Relaxed point defects in CuGa5Se8 (C2)

Each is one defect in a periodic cell, named by the atoms that it adds and removes. Nearby atoms may have rearranged, and its site needn't be the most stable one. Unless it was free, the lattice is the bulk crystal's, which may come from another functional.

Cu in place of one Se atom (Cu5Ga20Se31, charge -1), loosely relaxed in r2SCAN:
56
Lattice="-7.8265 0 7.8003 7.8243 0 7.8528 -7.8254 10.9557 -0.0262" pbc="T T T"
Cu -3.969 5.509 0.04
Se 0.082 1.407 1.921
Ga -1.92 2.683 1.958
Se -3.76 6.895 1.962
Ga -5.712 8.279 1.982
Se -5.883 4.002 3.815
Se -9.769 9.558 3.815
Ga 0.018 0.132 3.939
Ga -3.922 5.561 3.935
Se -1.971 4.023 4.022
Se -5.823 9.667 4.032
Ga 2.324 2.513 5.816
Se -7.804 6.892 5.844
Se 0.028 6.916 5.848
Se -3.992 1.426 5.901
Se 0.133 1.469 5.906
Ga -6.134 2.71 5.912
Se -4.069 6.887 5.89
Ga -9.892 8.23 5.88
Ga -2.094 8.252 5.942
Cu 4.715 1.758 6.062
Ga 4.061 0.123 7.715
Se -9.932 3.956 7.693
Se -1.972 4.078 7.709
Ga 0.083 5.303 7.746
Se -13.713 9.491 7.726
Se -5.8 9.596 7.714
Cu 0.057 0.001 7.796
Se 2.067 3.947 7.843
Ga -7.906 5.321 7.767
Cu -3.957 5.462 7.815
Ga -11.732 10.821 7.796
Se -5.919 4.015 7.894
Se -9.719 9.536 7.869
Cu -0.05 10.843 7.873
Se -1.946 9.394 8.011
Se -3.969 1.495 9.627
Ga -1.875 2.736 9.674
Se -7.895 6.895 9.706
Se -3.795 6.908 9.734
Se 0.032 6.88 9.743
Ga -5.764 8.262 9.658
Se 0.098 1.413 9.764
Se 3.833 1.425 9.895
Se -5.828 4.049 11.61
Ga -0.11 0.057 11.707
Ga -7.817 5.455 11.696
Ga -0.012 5.456 11.713
Ga -3.952 5.608 11.708
Se -9.952 9.647 11.681
Se -2.014 4.026 11.812
Se -5.958 9.507 11.816
Ga -3.965 10.947 11.772
Ga -3.962 0.506 11.928
Se -4.039 6.902 13.714
Se -0.34 1.325 13.76

Cu in place of one Se atom (Cu5Ga20Se31, charge -3), loosely relaxed in r2SCAN:
56
Lattice="-7.8265 0 7.8003 7.8243 0 7.8528 -7.8254 10.9557 -0.0262" pbc="T T T"
Cu -3.974 5.513 0.034
Se 0.087 1.42 1.932
Ga -1.924 2.692 1.944
Se -3.847 6.932 1.967
Ga -5.821 8.291 1.984
Se -5.874 4.012 3.82
Se -9.706 9.609 3.83
Ga -3.899 0.042 3.88
Ga -3.967 5.593 3.928
Ga 0.105 0.197 3.999
Se -2.024 4.064 3.993
Se -5.823 9.62 4.014
Se -7.794 6.86 5.834
Se -3.915 1.418 5.883
Se 0.096 1.552 5.931
Cu 4.474 1.857 5.877
Ga -6.045 2.688 5.892
Se -4.033 6.901 5.901
Se 0.041 6.879 5.876
Ga -9.864 8.219 5.853
Ga -2.011 8.222 5.896
Ga 2.336 2.739 6.054
Ga 4.09 0.125 7.473
Se -9.906 3.993 7.71
Se -13.724 9.483 7.703
Se -5.817 9.616 7.685
Cu 0.032 0.038 7.781
Se -2.025 4.047 7.778
Ga -7.884 5.324 7.776
Cu -3.982 5.452 7.822
Se -9.721 9.523 7.842
Ga -11.736 10.815 7.788
Se -5.906 3.991 7.892
Ga -0.049 5.396 7.868
Se -1.914 9.4 7.943
Cu -0.033 10.885 7.859
Se 1.902 4.123 8.053
Ga -5.737 8.283 9.618
Se -3.977 1.354 9.693
Ga -1.945 2.658 9.727
Se -7.861 6.931 9.655
Se -3.799 6.888 9.748
Se 0.088 1.404 9.785
Se 3.864 1.397 9.778
Se -0.141 6.967 9.809
Se -9.68 9.376 11.548
Ga -0.028 0.007 11.719
Se -5.926 4.086 11.691
Ga -0.109 5.386 11.705
Ga -7.856 5.49 11.658
Ga -4.016 5.559 11.717
Se -5.848 9.507 11.788
Se -2.132 3.901 11.897
Ga -3.674 0.246 12.02
Se -0.223 1.336 13.724
Se -4.019 6.893 13.708

Cu in place of one Se atom (Cu5Ga20Se31, charge -2, atomic moments summing to 0.7 μB), loosely relaxed in r2SCAN:
56
Lattice="-7.8265 0 7.8003 7.8243 0 7.8528 -7.8254 10.9557 -0.0262" pbc="T T T"
Cu -3.967 5.514 0.03
Se 0.091 1.413 1.926
Ga -1.916 2.688 1.952
Se -3.809 6.914 1.96
Ga -5.77 8.283 1.987
Se -5.889 4.016 3.816
Se -9.721 9.586 3.819
Ga -3.918 0.011 3.909
Ga -3.944 5.583 3.928
Ga 0.083 0.167 3.971
Se -1.993 4.049 4.007
Se -5.806 9.641 4.015
Se -7.791 6.877 5.848
Se -3.949 1.417 5.885
Se 0.108 1.512 5.924
Cu 4.56 1.81 5.931
Ga -6.087 2.696 5.896
Se -4.048 6.895 5.895
Se 0.035 6.908 5.878
Ga -9.874 8.222 5.859
Ga -2.053 8.245 5.896
Ga 2.305 2.64 6.006
Ga 4.022 0.167 7.605
Se -9.915 3.975 7.706
Se -2.006 4.058 7.741
Se -13.731 9.477 7.712
Se -5.821 9.603 7.696
Cu 0.034 0.016 7.793
Ga -7.892 5.32 7.781
Ga -0.004 5.36 7.825
Cu -3.974 5.453 7.818
Se -9.73 9.524 7.849
Ga -11.744 10.812 7.781
Se -5.911 3.996 7.892
Se -1.966 9.443 7.939
Cu -0.042 10.864 7.868
Se 1.963 4.064 7.993
Se -3.98 1.416 9.639
Ga -5.744 8.275 9.641
Ga -1.915 2.681 9.689
Se -7.867 6.903 9.695
Se -3.794 6.896 9.736
Se 0.096 1.406 9.773
Se -0.069 6.928 9.793
Se 3.842 1.428 9.853
Se -9.76 9.453 11.564
Ga -0.057 0.025 11.713
Se -5.873 4.055 11.678
Ga -0.064 5.428 11.726
Ga -7.825 5.473 11.701
Ga -3.986 5.582 11.71
Se -2.072 3.962 11.843
Se -5.887 9.505 11.804
Ga -3.752 0.344 11.933
Se -0.274 1.328 13.738
Se -4.025 6.896 13.708

Cu in place of one Ga atom (Cu5Ga19Se32, charge -2), relaxed in r2SCAN:
56
Lattice="-7.8265 0 7.8003 7.8243 0 7.8528 -7.8254 10.9557 -0.0262" pbc="T T T"
Cu -0.01 0.007 0.007
Se 0.087 1.445 1.924
Se -3.79 6.895 1.923
Ga -5.764 8.205 1.905
Ga -1.879 2.822 1.984
Se -5.861 4.057 3.791
Se -9.766 9.543 3.794
Ga -0.006 0.154 3.908
Ga -7.827 5.484 3.885
Ga -3.85 5.548 3.903
Cu -0.007 5.476 3.916
Se -1.976 4.053 4.033
Se -5.892 9.545 3.987
Ga 1.872 2.817 5.833
Se -3.874 1.427 5.864
Se -0.097 1.442 5.892
Se 3.961 1.425 5.903
Ga -5.979 2.756 5.879
Se -7.786 6.911 5.851
Se -4.046 6.906 5.863
Se 0.051 6.903 5.867
Ga -2.004 8.145 5.948
Ga -9.89 8.202 5.876
Se -9.8 4.045 7.719
Se -1.991 4.05 7.737
Ga -0.003 5.403 7.75
Se -13.733 9.517 7.705
Se -5.897 9.514 7.706
Cu 0.004 0 7.811
Cu -3.923 5.497 7.812
Cu 3.909 5.475 7.837
Ga -11.739 10.819 7.783
Ga -3.915 10.82 7.813
Se -5.845 4.033 7.887
Se 1.967 4.037 7.9
Ga -7.825 5.402 7.874
Se -9.751 9.505 7.881
Se -1.933 9.51 7.923
Se -3.945 1.429 9.749
Se 0.117 1.419 9.748
Ga -1.846 2.767 9.739
Ga -5.827 8.15 9.68
Se 3.854 1.431 9.767
Se -7.878 6.9 9.753
Se -3.789 6.91 9.757
Se -0.044 6.913 9.769
Se -5.855 4.053 11.589
Se -9.756 9.516 11.643
Ga 0 0.109 11.734
Ga -3.986 5.551 11.717
Ga -3.939 10.949 11.707
Ga -11.721 10.951 11.711
Se -1.97 4.059 11.835
Se -5.899 9.509 11.794
Se -0.125 1.418 13.718
Se -4.043 6.896 13.698

Ga in place of one Se atom (Cu4Ga21Se31, charge +3), loosely relaxed in r2SCAN:
56
Lattice="-7.8265 0 7.8003 7.8243 0 7.8528 -7.8254 10.9557 -0.0262" pbc="T T T"
Ga -1.828 2.835 1.876
Se -3.812 6.962 1.913
Ga -5.853 8.178 1.949
Se -5.849 4.076 3.73
Ga -0.016 5.517 3.926
Ga -3.917 5.634 3.888
Se -9.705 9.458 3.856
Ga -11.689 10.935 3.91
Ga -3.921 10.939 3.943
Se -1.967 4.064 3.987
Se -5.798 9.392 4.128
Ga -7.782 10.537 4.86
Se -0.238 1.657 5.835
Ga -5.936 2.745 5.759
Se -7.809 6.899 5.849
Se -3.855 1.437 5.884
Se 3.951 1.459 5.9
Ga 1.887 2.786 5.937
Se -4.021 6.846 5.939
Se 0.065 6.924 5.908
Ga -9.984 8.092 5.913
Ga -2.051 8.204 5.943
Cu -7.862 10.923 7.55
Se -2.002 4.007 7.72
Se -9.84 4.08 7.661
Se -5.87 9.533 7.716
Ga -0.004 5.339 7.834
Ga -7.87 5.416 7.808
Se -13.773 9.59 7.796
Ga -11.721 10.823 7.792
Ga -3.891 10.86 7.814
Se -5.872 3.992 7.866
Cu -3.836 5.496 7.893
Cu 3.857 5.481 7.885
Se -9.762 9.468 7.872
Se -1.875 9.575 7.93
Se 1.974 3.993 7.984
Ga -7.117 1.962 9.006
Se 0.042 1.336 9.667
Ga -1.882 2.745 9.735
Se -7.903 6.946 9.745
Ga -5.798 8.247 9.746
Se -4.062 1.407 9.76
Se 3.984 1.424 9.809
Se -0.125 6.917 9.759
Se -3.801 6.952 9.763
Se -5.903 4.033 11.594
Se -9.777 9.509 11.64
Ga -0.012 0.08 11.693
Ga -0.036 5.463 11.716
Ga -3.946 5.582 11.694
Se -2.011 4.037 11.825
Se -5.872 9.541 11.85
Se -0.179 1.555 13.619
Se -4.153 6.834 13.725
Cu 0.032 0.047 15.404

Ga in place of one Se atom (Cu4Ga21Se31, charge -3), relaxed in r2SCAN:
56
Lattice="-7.8265 0 7.8003 7.8243 0 7.8528 -7.8254 10.9557 -0.0262" pbc="T T T"
Cu -7.782 10.916 -0.005
Ga -5.735 8.261 1.826
Se -3.766 6.919 1.949
Se 0.126 1.399 1.958
Ga -1.829 2.762 2.004
Se -5.768 4.044 3.783
Se -9.741 9.513 3.799
Ga -3.861 0.02 3.899
Ga -3.956 5.611 3.942
Se -5.867 9.493 3.942
Ga 0.043 0.094 3.962
Se -1.955 4.143 4.041
Ga 3.952 1.648 5.727
Se -3.813 1.461 5.844
Ga -5.936 2.769 5.822
Se -7.799 6.815 5.767
Se -0.191 1.433 5.907
Ga 1.851 2.748 5.912
Se -4.026 6.92 5.933
Se 0.025 6.952 5.864
Ga -9.826 8.128 5.866
Ga -2.049 8.271 5.904
Se -13.637 9.542 7.612
Ga 4.165 0.149 7.664
Ga -7.825 5.386 7.731
Se -5.735 9.675 7.737
Ga -11.646 10.828 7.695
Cu 0.055 0.018 7.837
Se -9.827 4.059 7.8
Se -9.691 9.48 7.84
Se -5.871 4.007 7.875
Se -1.989 4.064 7.929
Se 1.883 4.097 7.931
Cu -3.945 5.467 7.85
Ga -0.031 5.469 7.891
Cu 3.857 5.481 7.886
Se -1.893 9.48 7.944
Se -3.979 1.352 9.607
Se -7.804 7.004 9.638
Se -0.013 7.129 9.644
Ga -5.64 8.262 9.654
Se 0.073 1.436 9.802
Se 3.934 1.458 9.824
Se -3.734 6.807 9.839
Ga -1.956 2.713 9.94
Ga -0.345 5.214 11.459
Se -6.04 4.11 11.596
Ga -7.871 5.616 11.649
Se -9.711 9.468 11.568
Ga -3.891 0.066 11.736
Ga 0.013 0.066 11.74
Ga -4.005 5.414 11.806
Se -5.829 9.522 11.797
Se -2.472 3.478 12.263
Se -0.072 1.382 13.73
Se -4.029 6.86 13.716

Ga in place of one Se atom (Cu4Ga21Se31, charge +2, atomic moments summing to 0.7 μB), loosely relaxed in r2SCAN:
56
Lattice="-7.8265 0 7.8003 7.8243 0 7.8528 -7.8254 10.9557 -0.0262" pbc="T T T"
Ga -1.66 2.808 1.922
Se -3.819 6.958 1.929
Ga -5.847 8.18 1.921
Se -5.853 4.093 3.76
Ga -3.869 0.014 3.912
Ga -0.037 5.526 3.934
Ga -3.913 5.652 3.919
Se -9.712 9.475 3.857
Ga -3.903 10.95 3.95
Se -1.991 4.109 4.022
Se -5.803 9.42 4.094
Ga -7.785 10.547 4.859
Se -0.242 1.671 5.825
Ga -5.962 2.75 5.792
Se -3.873 1.44 5.893
Se 3.944 1.464 5.912
Ga 1.883 2.801 5.939
Se -7.823 6.905 5.855
Se 0.055 6.935 5.918
Ga -9.995 8.096 5.904
Se -4.045 6.887 5.953
Ga -2.059 8.216 5.958
Cu -7.857 10.93 7.54
Se -2.018 4.014 7.722
Se -9.878 4.089 7.697
Se -13.71 9.482 7.705
Se -5.858 9.551 7.719
Ga -0.022 5.342 7.833
Ga -7.912 5.389 7.806
Ga -11.728 10.811 7.79
Se -5.919 3.981 7.894
Cu -3.878 5.48 7.873
Cu 3.843 5.507 7.88
Se -9.752 9.47 7.862
Se -1.865 9.585 7.937
Ga -3.877 10.885 7.857
Se 1.963 4.015 7.982
Ga -7.146 1.818 9.014
Se 0.064 1.339 9.646
Ga -1.869 2.734 9.727
Se -7.901 6.948 9.742
Ga -5.798 8.239 9.735
Se -4.025 1.4 9.766
Se 4.014 1.462 9.816
Se -3.808 6.934 9.75
Se -0.124 6.916 9.764
Se -5.914 4.042 11.601
Se -9.769 9.512 11.644
Ga 0.002 0.087 11.671
Ga -0.042 5.466 11.727
Ga -3.949 5.577 11.694
Se -2.012 4.029 11.823
Se -5.863 9.546 11.829
Se -0.181 1.521 13.602
Se -4.167 6.847 13.704
Cu -7.728 10.926 15.326

Ga in place of one Cu atom (Cu3Ga21Se32, charge +2), relaxed in r2SCAN:
56
Lattice="-7.8265 0 7.8003 7.8243 0 7.8528 -7.8254 10.9557 -0.0262" pbc="T T T"
Ga -1.923 2.811 1.887
Se -3.791 6.913 1.898
Se 0.108 1.438 1.951
Ga -5.8 8.16 1.963
Se -5.855 4.058 3.795
Se -9.768 9.514 3.778
Ga -7.843 5.481 3.901
Ga -3.912 5.616 3.898
Ga -3.91 10.949 3.898
Ga -0.007 0.056 3.971
Se -1.974 4.047 4.002
Se -5.883 9.509 4.012
Ga -2.024 8.155 5.837
Se -0.138 1.44 5.881
Se 3.973 1.444 5.886
Se -3.855 1.453 5.86
Ga -5.909 2.811 5.903
Ga 1.853 2.756 5.909
Se -7.77 6.925 5.862
Se -4.036 6.912 5.896
Se 0.078 6.9 5.879
Ga -9.893 8.199 5.882
Se -9.821 4.048 7.667
Se -1.995 4.032 7.719
Se -13.717 9.503 7.697
Se -5.898 9.518 7.717
Ga -7.83 0.012 7.798
Cu -0.007 0.015 7.824
Ga 0.002 5.324 7.825
Ga -7.828 5.363 7.799
Cu -3.911 5.478 7.816
Cu 3.899 5.481 7.831
Ga -11.685 10.892 7.789
Ga -3.969 10.892 7.807
Se -5.84 4.037 7.93
Se 1.992 4.018 7.93
Se -9.762 9.508 7.886
Se -1.939 9.494 7.908
Ga -1.851 2.763 9.734
Se -7.885 6.928 9.73
Se -3.779 6.909 9.733
Ga -5.763 8.204 9.719
Se -3.969 1.445 9.758
Se 0.134 1.442 9.759
Se 3.847 1.453 9.783
Se -0.078 6.904 9.764
Se -5.845 4.052 11.613
Se -9.761 9.514 11.596
Ga 0.014 0.06 11.672
Ga -7.815 5.477 11.691
Ga -3.915 5.613 11.724
Ga -3.912 10.95 11.724
Se -1.983 4.049 11.839
Se -5.881 9.512 11.83
Se -0.119 1.439 13.693
Se -4.059 6.91 13.711

One Cu vacancy (Cu7Ga40Se64, charge -1), relaxed in r2SCAN:
111
Lattice="-7.8265 10.9557 7.8003 7.8265 10.9557 -7.8003 -7.8243 10.9557 -7.8528" pbc="T T T"
Se -1.919 20.501 -11.837
Se -4.045 17.864 -9.771
Se 0.042 17.874 -9.767
Ga -2.069 19.188 -9.763
Se -3.871 23.348 -9.78
Ga 1.855 13.693 -9.744
Se -1.989 14.993 -7.912
Se -5.903 20.467 -7.926
Cu 0.003 10.966 -7.827
Se -5.832 14.979 -7.786
Ga 0.003 16.303 -7.827
Cu -3.919 16.437 -7.846
Ga -3.914 21.785 -7.838
Se -5.835 25.951 -7.755
Se 1.994 14.994 -7.739
Se -1.926 20.47 -7.748
Se -7.745 12.294 -6.009
Se -3.945 12.384 -5.91
Se 0.137 12.388 -5.896
Se 3.861 12.381 -5.876
Ga -9.642 13.655 -5.921
Ga -1.851 13.691 -5.907
Se -7.877 17.86 -5.915
Se -3.784 17.857 -5.915
Se -0.044 17.875 -5.888
Ga -5.768 19.166 -5.923
Se -7.691 23.344 -5.925
Se -3.966 23.35 -5.9
Ga -9.673 24.658 -5.941
Se -7.843 28.84 -5.918
Se -1.928 9.53 -4.017
Ga -7.804 11.136 -3.979
Se -5.854 14.994 -4.041
Se 1.977 15.019 -4
Se -9.76 20.482 -4.05
Se -1.938 20.497 -4.023
Se -5.843 25.969 -4.035
Ga -7.816 27.401 -3.952
Ga -3.901 5.604 -3.93
Ga 3.909 5.614 -3.908
Ga -3.911 10.958 -3.933
Ga 3.922 10.951 -3.908
Ga 0.005 11.083 -3.914
Ga -7.83 16.42 -3.94
Ga -0.004 16.445 -3.903
Ga -11.733 16.572 -3.948
Ga -3.924 16.558 -3.927
Ga -3.909 21.913 -3.919
Ga -7.829 22.038 -3.942
Se -9.798 25.976 -3.851
Se -5.884 9.545 -3.83
Se 1.937 9.528 -3.802
Se -9.809 15.008 -3.839
Se -1.978 15.014 -3.817
Se -5.893 20.486 -3.835
Se -7.956 12.382 -1.955
Se -3.861 12.397 -1.954
Se -11.876 17.875 -1.964
Se -7.784 17.861 -1.966
Se -11.688 23.336 -1.979
Se -7.957 23.341 -1.959
Se -4.037 6.9 -1.941
Se 0.049 6.904 -1.939
Ga -2.057 8.214 -1.927
Se -0.131 12.387 -1.93
Ga -5.979 13.694 -1.94
Ga 1.848 13.705 -1.909
Se -4.061 17.858 -1.949
Se 0.016 17.884 -1.938
Ga -9.888 19.178 -1.947
Ga -2.102 19.212 -1.897
Se -3.881 23.34 -1.943
Se -1.991 4.024 -0.064
Se -5.897 9.515 -0.099
Se -9.817 14.99 -0.112
Se -1.986 14.996 -0.094
Se -5.912 20.465 -0.105
Se -13.789 20.57 -0.052
Ga -11.759 21.734 -0.053
Ga 0.001 5.324 -0.001
Cu -3.903 5.482 -0.008
Ga -3.909 10.829 -0.017
Cu -7.825 10.963 -0.027
Cu 0 10.964 -0.001
Ga -7.825 16.296 -0.025
Ga 0.002 16.317 -0.001
Cu -11.737 16.446 -0.04
Cu -3.914 16.445 -0.014
Se -1.854 20.572 0.002
Ga -3.887 21.733 -0.001
Se -1.921 9.511 0.078
Se -5.834 14.99 0.064
Se -9.736 20.465 0.056
Ga -13.548 19.21 1.847
Se -3.775 6.911 1.916
Ga -5.755 8.229 1.913
Se -7.694 12.382 1.901
Se -3.956 12.391 1.925
Ga -9.673 13.691 1.891
Se -11.585 17.861 1.892
Se -7.87 17.863 1.913
Se -3.773 17.874 1.909
Ga -5.762 19.175 1.898
Se -5.84 15.006 3.788
Ga -3.92 10.95 3.908
Ga -7.847 11.134 3.925
Ga -7.818 16.42 3.886
Se -5.904 9.546 3.986
Se -9.796 14.997 3.989
Ga -6.01 13.655 5.871
Se -7.903 12.29 5.955
